Relaxed point defects in KNb2Hf4N9 (C2)

Each is one defect in a periodic cell, named by the atoms that it adds and removes. Nearby atoms may have rearranged, and its site needn't be the most stable one. Unless it was free, the lattice is the bulk crystal's, which may come from another functional.

One interstitial He atom (HeHf12K3N27Nb6), relaxed in r2SCAN with the lattice free:
49
Lattice="-8.3388 4.8186 -0.0002 5.5269 0.0009 -9.3855 -27.7315 -0.0017 18.7715" pbc="T T T"
Nb -4.648 4.814 -6.251
N -2.813 1.614 -4.719
N -5.593 3.182 -4.72
N -8.372 4.808 -4.72
Hf -0.976 1.587 -3.327
Hf -3.75 3.205 -3.328
Nb -6.537 4.814 -3.19
N -4.648 1.548 -2.411
N -7.405 3.264 -2.414
N -10.312 4.795 -2.417
He -8.351 1.659 -0.026
K -11.137 3.153 -0.027
K -5.575 3.152 -0.028
N -12.064 1.547 2.356
N -6.506 1.547 2.359
N -14.867 3.263 2.357
N -9.307 3.263 2.359
N -17.518 4.795 2.364
N -11.96 4.795 2.362
Nb -21.293 4.813 3.134
Nb -15.734 4.813 3.137
Hf -15.736 1.586 3.272
Hf -10.177 1.586 3.275
Hf -18.522 3.204 3.274
Hf -12.963 3.204 3.273
N -13.899 1.613 4.664
N -16.679 3.18 4.665
N -19.459 4.807 4.665
Hf -17.622 1.586 6.057
Hf -12.063 1.586 6.055
Hf -20.395 3.204 6.057
Hf -14.836 3.204 6.055
Nb -23.183 4.813 6.194
Nb -17.623 4.813 6.197
N -21.293 1.547 6.974
N -15.733 1.547 6.972
N -24.05 3.263 6.974
N -18.491 3.263 6.974
N -21.399 4.795 6.966
K -22.222 3.151 9.359
N -23.151 1.546 11.742
N -25.953 3.262 11.742
N -28.605 4.793 11.748
Hf -26.822 1.585 12.66
Hf -29.608 3.203 12.662
N -24.986 1.612 14.051
N -27.765 3.179 14.051
N -30.545 4.806 14.051
N -32.484 4.794 16.354
